Relaxed structures from a DFT study of an O vacancy near the interface of Al2O3 on GaN(0001)

They can include metastable forms and reference structures, such as a clean host or a free molecule. Learned potentials proposed many of the starting structures, and made any amorphous part.

A periodic cell (Al104Ga150H8N150O157, charge +1, net moment 1 μB), relaxed in HSE06:
569
Lattice="11.037 11.47 0 -11.92 11.47 0 -0.3313 -0.3754 23.6772" pbc="T T T"
N -3.606 5.497 0.042
N 0.362 21.561 0.033
N 2.536 4 0.072
N -0.513 4.763 0.139
N -4.499 8.556 0.14
N 0.811 10.121 0.13
N -3.167 13.933 0.126
N 8.299 13.92 0.123
N 2.088 15.482 0.089
N -0.958 16.266 0.138
N -4.05 16.975 0.052
N 0.342 1.683 0.199
N 4.752 6.268 0.193
N 6.954 8.555 0.154
N -7.561 9.368 0.181
N 3.882 9.364 0.169
N -5.367 11.645 0.231
N 6.093 11.641 0.238
N -0.1 13.17 0.216
N 4.312 17.745 0.169
N 1.685 7.064 0.271
N -1.414 7.839 0.268
N -2.303 10.892 0.281
N 9.159 10.89 0.28
N 1.248 18.539 0.256
N -1.873 19.31 0.289
Ga -8.924 10.629 0.74
Ga -6.749 12.956 0.676
Ga 4.725 12.962 0.688
Ga -9.756 13.663 0.704
Ga 1.722 13.676 0.723
Ga -4.555 15.215 0.686
Ga 6.918 15.209 0.682
Ga -1.001 2.994 0.786
Ga 1.235 5.236 0.806
Ga -1.885 6.007 0.793
Ga -4.916 6.755 0.768
Ga 3.481 7.575 0.831
Ga -5.797 9.829 0.821
Ga 5.654 9.826 0.818
Ga 2.571 10.645 0.791
Ga -0.516 11.364 0.847
Ga -1.438 14.492 0.789
Ga -7.604 15.937 0.759
Ga 3.876 15.948 0.755
Ga 0.79 16.723 0.813
Ga -2.338 17.484 0.811
Ga -5.359 18.222 0.785
Ga 3.044 19.05 0.819
Ga -0.096 19.832 0.831
Ga -0.948 22.804 0.799
Ga 0.348 8.358 0.857
Ga -2.778 9.082 0.875
Ga 8.682 9.086 0.881
Ga -3.608 12.202 0.851
Ga 7.857 12.193 0.855
N 2.116 2.203 2.674
N -0.976 2.97 2.73
N 4.309 4.491 2.719
N 1.233 5.263 2.747
N -1.86 6.021 2.744
N -4.944 6.792 2.726
N 6.532 6.789 2.741
N -8.933 10.625 2.704
N 2.55 10.63 2.739
N -6.73 12.916 2.665
N 4.746 12.918 2.673
N 1.673 13.678 2.689
N -1.415 14.451 2.736
N -4.52 15.203 2.683
N 6.957 15.203 2.676
N 3.868 15.966 2.715
N -0.964 22.845 2.739
N 3.439 7.567 2.765
N 0.356 8.335 2.784
N -2.749 9.095 2.8
N 8.721 9.093 2.803
N -5.824 9.858 2.756
N 5.643 9.855 2.757
N -0.525 11.386 2.773
N -3.626 12.166 2.778
N 7.846 12.161 2.779
N 0.789 16.739 2.752
N -2.306 17.491 2.759
N 2.998 19.039 2.755
N -0.087 19.804 2.766
Ga -8.483 12.408 3.342
Ga -6.276 14.688 3.338
Ga 5.2 14.692 3.335
Ga 0.358 1.696 3.36
Ga 2.552 3.976 3.365
Ga -0.534 4.751 3.383
Ga -3.633 5.504 3.354
Ga 4.764 6.274 3.364
Ga 1.676 7.044 3.4
Ga -1.419 7.806 3.395
Ga -4.517 8.573 3.4
Ga 6.955 8.573 3.405
Ga -7.604 9.361 3.369
Ga 3.874 9.357 3.39
Ga 0.799 10.117 3.417
Ga -2.302 10.887 3.41
Ga 9.181 10.884 3.396
Ga -5.408 11.658 3.366
Ga 6.065 11.654 3.369
Ga 2.995 12.417 3.361
Ga -0.086 13.18 3.38
Ga -3.191 13.958 3.379
Ga 8.284 13.954 3.37
Ga 2.11 15.455 3.369
Ga -0.976 16.228 3.397
Ga -4.077 16.973 3.369
Ga 4.324 17.749 3.356
Ga 1.233 18.521 3.395
Ga -1.861 19.279 3.391
Ga 0.358 21.584 3.398
N 0.349 1.692 5.316
N 2.541 3.982 5.323
N -0.536 4.75 5.335
N -3.631 5.518 5.306
N 4.758 6.289 5.317
N 1.665 7.042 5.346
N -1.417 7.81 5.343
N -4.513 8.591 5.343
N 6.965 8.588 5.347
N -7.61 9.357 5.32
N 3.866 9.355 5.336
N 9.184 10.88 5.342
N -5.402 11.654 5.315
N 6.074 11.651 5.317
N -8.494 12.406 5.302
N 2.981 12.41 5.315
N -0.095 13.168 5.333
N -3.182 13.941 5.336
N 8.296 13.94 5.323
N -6.276 14.695 5.298
N 5.199 14.695 5.294
N 2.097 15.455 5.325
N -0.979 16.221 5.349
N -4.072 16.987 5.32
N 4.316 17.761 5.308
N 1.222 18.514 5.342
N -1.859 19.279 5.341
N 0.344 21.575 5.341
N 0.784 10.108 5.356
N -2.297 10.884 5.355
Ga 4.316 4.499 5.931
Ga -4.95 6.798 5.942
Ga -8.047 7.568 5.947
Ga -6.732 12.918 5.948
Ga 6.962 15.208 5.943
Ga 3.872 15.971 5.926
Ga -0.089 -0.087 5.984
Ga 2.105 2.199 5.972
Ga -0.972 2.963 5.967
Ga 1.224 5.259 5.983
Ga -1.869 6.023 5.958
Ga 6.529 6.796 5.953
Ga 3.431 7.565 5.959
Ga 0.346 8.321 5.988
Ga -2.736 9.093 5.973
Ga 8.743 9.092 5.973
Ga -5.845 9.873 5.957
Ga 5.635 9.869 5.963
Ga -8.934 10.627 5.968
Ga 2.545 10.631 5.981
Ga -0.531 11.388 5.998
Ga -3.636 12.153 5.97
Ga 7.846 12.15 5.956
Ga 4.745 12.919 5.951
Ga 1.662 13.674 5.984
Ga -1.414 14.436 5.988
Ga -4.516 15.209 5.96
Ga 0.782 16.733 5.99
Ga -2.311 17.496 5.97
Ga -0.099 19.791 5.985
N 2.095 2.199 7.935
N -0.966 2.953 7.926
N -4.073 3.738 7.891
N 4.312 4.512 7.877
N -1.876 6.02 7.908
N -4.946 6.818 7.886
N 6.536 6.815 7.898
N -8.058 7.573 7.896
N 3.421 7.573 7.908
N 0.348 8.311 7.941
N -2.721 9.095 7.921
N 8.759 9.091 7.923
N -5.853 9.889 7.907
N 5.629 9.881 7.908
N -8.949 10.625 7.917
N 2.529 10.63 7.928
N -11.999 11.37 7.938
N -3.638 12.142 7.925
N 7.85 12.141 7.907
N -6.746 12.922 7.896
N 4.729 12.919 7.897
N 1.651 13.67 7.943
N -1.407 14.422 7.949
N -4.515 15.211 7.913
N 3.866 15.98 7.87
N -2.318 17.492 7.921
N -0.1 19.782 7.938
N 1.213 5.26 7.954
N -0.52 11.376 7.954
N 0.77 16.73 7.961
Ga -2.747 2.455 8.525
Ga 2.567 3.983 8.535
Ga -3.646 5.527 8.534
Ga -6.718 6.298 8.48
Ga 4.766 6.302 8.491
Ga -4.51 8.62 8.506
Ga 6.974 8.617 8.516
Ga -7.619 9.36 8.535
Ga 3.86 9.366 8.539
Ga 6.07 11.672 8.546
Ga -3.188 13.925 8.544
Ga -6.293 14.702 8.514
Ga 5.187 14.703 8.499
Ga 2.123 15.449 8.543
Ga 0.338 1.667 8.603
Ga -0.576 4.746 8.561
Ga 1.674 7.051 8.576
Ga -1.417 7.791 8.562
Ga -10.693 10.082 8.604
Ga 0.787 10.084 8.612
Ga -2.29 10.885 8.573
Ga 9.189 10.88 8.57
Ga -5.418 11.676 8.57
Ga -8.495 12.394 8.567
Ga 2.977 12.401 8.586
Ga -0.096 13.14 8.634
Ga -1.02 16.22 8.581
Ga -4.083 17.001 8.56
Ga 1.229 18.526 8.57
Ga -1.859 19.26 8.583
N -6.708 6.315 10.404
N 4.776 6.325 10.416
N -4.503 8.674 10.439
N 6.984 8.671 10.449
N -6.303 14.722 10.45
N 5.182 14.721 10.428
N -2.745 2.463 10.463
N 2.593 3.981 10.501
N -0.609 4.743 10.539
N -3.682 5.532 10.492
N -1.416 7.76 10.512
N -7.632 9.366 10.475
N 3.847 9.382 10.479
N -2.268 10.894 10.521
N 9.212 10.889 10.518
N -5.455 11.73 10.532
N 6.051 11.72 10.49
N -8.519 12.383 10.523
N 2.951 12.395 10.544
N -3.187 13.928 10.482
N 2.149 15.446 10.504
N -4.117 17.007 10.526
N -1.858 19.227 10.539
N 0.328 1.634 10.595
N 1.694 7.017 10.568
N -10.683 10.019 10.569
N 0.796 10.015 10.578
N -0.102 13.106 10.635
N -1.052 16.217 10.557
N 1.246 18.499 10.553
Ga -4.096 3.72 11.04
Ga 1.21 5.207 11.015
Ga -4.979 6.872 11.041
Ga -4.535 15.192 11.047
Ga 0.775 16.688 11.002
Ga 2.112 2.197 11.122
Ga -1.013 2.929 11.121
Ga 4.369 4.567 11.072
Ga 6.504 6.88 11.075
Ga -8 7.579 11.078
Ga 3.487 7.596 11.082
Ga -2.713 9.114 11.057
Ga 8.768 9.115 11.088
Ga -5.863 9.924 11.072
Ga 5.627 9.931 11.055
Ga -1.452 14.402 11.144
Ga 3.926 16.022 11.061
Ga -1.956 6.026 11.204
Ga 0.331 8.229 11.235
Ga -8.945 10.601 11.196
Ga 2.531 10.613 11.213
Ga -3.647 12.147 11.174
Ga 7.839 12.149 11.158
Ga -6.808 13.004 11.194
Ga 4.709 12.982 11.151
Ga 1.676 13.686 11.208
Ga -0.109 19.708 11.246
Ga -11.995 11.271 11.281
Ga -0.514 11.268 11.292
Ga -2.394 17.497 11.269
H -3.601 12.103 12.714
H 7.895 12.14 12.701
O -4.927 7.388 12.808
O 6.571 7.414 12.839
O 0.657 16.513 12.837
O 1.045 4.968 12.858
O -7.624 7.479 12.886
O 3.889 7.55 12.885
O -2.419 8.973 12.889
O -6.192 9.983 12.886
O 5.329 10.044 12.869
O 4.391 13.339 12.942
O -4.618 14.832 12.872
O 6.878 14.836 12.867
O 4.304 16.212 12.914
O -7.142 16.287 12.918
O -2.848 20.45 12.922
O 1.867 2.357 12.962
O -2.487 6.149 13.05
O -7.251 13.505 12.987
O 1.399 13.948 13.05
O -1.062 2.973 13.079
O 0.201 7.818 13.134
O -0.249 10.688 13.095
O -8.928 10.822 13.078
O 2.539 10.826 13.103
O -1.531 14.487 13.081
O -2.898 17.625 13.133
O -0.695 22.193 13.084
O -0.216 19.335 13.16
Al -3.376 7.7 13.61
Al 0.598 3.435 13.72
Al 5.151 14.744 13.734
Al -3.786 19.163 13.657
Al -6.222 8.365 13.79
Al 5.294 8.442 13.804
Al -6.3 14.83 13.759
Al 0.061 15.074 13.784
Al -2.748 2.889 13.87
Al 4.052 6.116 13.903
Al 0.829 6.354 13.928
Al 4.161 10.966 13.927
Al -3.2 14.383 13.894
Al 3.568 17.51 13.912
Al 0.395 17.861 13.936
Al -0.918 9.199 14.023
Al -7.35 10.87 13.984
Al -1.35 20.688 14.062
Al -10.348 11.143 14.282
Al 1.125 11.067 14.335
Al -8.898 13.809 14.348
Al 2.365 13.855 14.552
O 2.436 6.195 14.725
Al -2.146 5.724 14.75
O -4.547 8.624 14.823
O -3.246 12.808 14.75
O 8.219 12.811 14.767
O -0.735 16.722 14.825
O 1.977 17.667 14.776
O -0.333 5.387 14.923
O 6.974 8.644 14.85
Al -2.586 17.234 14.908
O -6.386 6.822 15.034
O -1.913 7.604 15.018
O -7.245 9.391 14.994
O 4.27 9.481 14.967
O -6.353 11.936 14.987
O 5.096 11.968 15.034
O 3.664 15.036 14.996
O -7.745 15.063 15.002
O -2.512 4.054 15.14
O 5.061 6.907 15.085
O -2.27 19.118 15.102
O 0.457 0.8 15.17
O 0.651 9.524 15.234
O -2.072 10.225 15.194
O 9.463 10.283 15.223
O -8.803 12.179 15.169
O -0.014 12.197 15.198
O 2.611 12.201 15.224
O -5.228 14.456 15.216
O 6.212 14.463 15.222
O -2.941 15.514 15.179
O 0.273 21.113 15.225
O 1.472 3.11 15.252
Al -1.774 11.949 15.37
Al 9.744 12.011 15.357
O 0.877 14.596 15.364
Al -4.883 12.664 15.583
Al 6.589 12.656 15.599
O -3.893 5.979 15.698
O -4.405 17.432 15.652
Al -3.593 9.689 15.889
Al 7.985 9.654 15.929
Al -5.01 7.32 16.104
Al 6.507 7.354 16.128
Al -4.014 4.244 16.265
Al -4.451 15.712 16.291
Al 2.513 6.529 16.459
O 7.245 11.089 16.547
Al -7.399 12.312 16.492
Al 4.065 12.322 16.51
Al 1.958 17.948 16.528
Al 0.698 2.079 16.586
O -4.217 11.139 16.554
Al 0.173 13.416 16.635
Al -0.63 16.514 16.626
Al -0.154 5.274 16.706
Al -7.433 9.144 16.686
Al 4.107 9.207 16.652
Al -7.587 15.419 16.726
Al 3.912 15.43 16.72
O -1.1 1.587 16.765
O 0.793 6.761 16.828
Al -2.006 7.666 16.807
O 2.673 8.233 16.836
Al 0.909 8.802 16.847
O -1.59 12.879 16.848
O -8.928 8.212 16.858
O 0.3 17.907 16.948
Al 0.534 20.617 16.887
O -2.206 17.31 16.954
Al -2.29 19.093 17.02
O -3.586 8.338 17.064
O 7.985 8.294 17.076
O -1.708 5.994 17.246
O -5.771 12.924 17.197
O 5.724 12.921 17.218
O -6.181 8.021 17.342
O -8.106 13.825 17.301
O 3.386 13.841 17.287
O 3.213 5.217 17.395
O 5.352 8.104 17.369
O -0.846 8.821 17.419
O -6.002 15.986 17.36
O 5.493 15.991 17.366
O 2.808 16.685 17.416
O -1.14 20.383 17.436
O 0.18 3.724 17.454
O -7.478 10.753 17.456
O 3.983 10.774 17.492
O -0.505 14.998 17.506
O -2.942 3.81 17.724
O -3.411 15.301 17.771
Al -1.974 2.403 18
Al -2.325 13.956 18.01
Al 6.683 11.801 18.066
Al -4.765 11.869 18.081
O 1.094 12.87 18.1
O -10.473 12.94 18.157
O 1.434 9.772 18.45
O -9.916 9.894 18.465
O 8.057 12.603 18.723
Al -2.851 16.845 18.695
Al -2.438 5.221 18.767
O -3.41 12.678 18.756
Al -1.111 9.449 19.045
Al -8.538 13.806 19.015
Al 2.833 13.792 18.961
O -2.211 18.712 18.998
Al -6.4 7.677 19.072
Al 5.047 7.7 19.072
Al -1.642 20.777 19.122
O -5.537 10.795 19.246
Al 1.135 11.443 19.166
Al -10.388 11.485 19.202
Al -5.997 16.122 19.182
Al 5.426 16.091 19.198
Al 0.381 3.405 19.305
O 5.904 10.786 19.272
O -0.596 11.108 19.313
O 1.68 15.158 19.337
O -1.071 22.503 19.307
O -0.941 2.222 19.437
O 2.201 3.67 19.388
Al 2.983 5.301 19.388
O -6.822 6.011 19.429
O 4.671 6.015 19.393
O -7.721 8.825 19.407
O -2.738 10.125 19.361
O 8.688 10.116 19.379
Al 4.09 10.649 19.388
Al -7.366 10.66 19.356
Al -0.138 14.968 19.396
O -1.202 16.454 19.431
Al 2.49 16.795 19.38
O -0.747 4.93 19.469
O 1.719 6.594 19.491
O 3.696 8.814 19.462
O -1.358 13.7 19.515
O 1.251 18.13 19.47
Al 1.869 8.427 19.631
O -8.514 12.078 19.579
O 2.929 12.059 19.593
Al 1.51 19.938 19.64
O -3.961 5.118 19.734
Al -2.05 12.026 19.696
Al 9.422 11.97 19.684
O 4.344 14.74 19.677
O -7.061 14.757 19.682
O -4.369 16.688 19.709
Al -0.624 18.151 19.807
Al -0.079 6.529 19.928
O -4.959 8.1 19.922
O -0.028 8.305 19.885
Al -4.318 9.685 19.85
Al 7.118 9.683 19.884
O 6.465 8.109 19.963
O -0.312 19.987 20.073
O -10.329 11.207 21.13
O 1.128 11.23 21.174
O 0.557 3.57 21.292
O 3.076 5.126 21.316
O -7.485 10.629 21.314
O 3.941 10.619 21.333
O 0.099 15.123 21.316
O 2.612 16.604 21.304
O 1.92 8.684 21.445
O -2.578 12.111 21.424
O 8.88 12.108 21.407
O -5.166 13.571 21.362
O 6.289 13.57 21.351
O -9.424 8.674 21.459
O -8.479 13.749 21.539
O -1.14 17.799 21.549
O -2.501 3.837 21.594
O -0.622 6.256 21.626
O -4.161 9.732 21.619
O 7.245 9.759 21.648
O 2.958 13.758 21.558
Al -6.651 14.427 21.583
Al 4.795 14.42 21.571
O -2.947 15.343 21.597
O 5.361 16.242 21.554
O -6.1 16.26 21.552
Al -3.871 5.112 21.68
O -3.419 6.907 21.714
O -6.628 7.649 21.73
O 4.791 7.642 21.749
Al -8.742 11.926 21.681
Al 2.716 11.944 21.709
Al -4.308 16.614 21.665
O -3.906 18.405 21.732
O -1.882 20.739 21.737
O -1.335 9.291 21.758
Al 0.048 21.075 21.761
Al 2.255 3.627 21.853
Al -0.843 4.45 21.94
Al -4.813 8.061 21.881
Al 6.612 8.074 21.9
Al 0.495 9.717 21.926
Al -3.557 13.619 21.921
Al 7.897 13.598 21.919
Al 1.795 15.123 21.88
Al -1.306 16.008 21.938
Al 4.487 5.893 22.018
Al -7.799 9.01 22.005
Al 3.599 8.99 21.982
Al 4.041 17.373 21.985
Al -1.792 7.515 22.109
Al -2.658 10.478 22.139
Al 8.772 10.478 22.139
Al -2.293 19.005 22.14
H -0.01 1.293 22.857
H 1.335 6.71 22.931
H -5.663 11.246 22.889
H 5.797 11.239 22.897
H -0.457 12.77 22.875
H 0.911 18.186 22.915
N -8.816 11.984 23.651
N 2.656 11.992 23.675
N -6.649 14.341 23.66
N 4.821 14.34 23.66
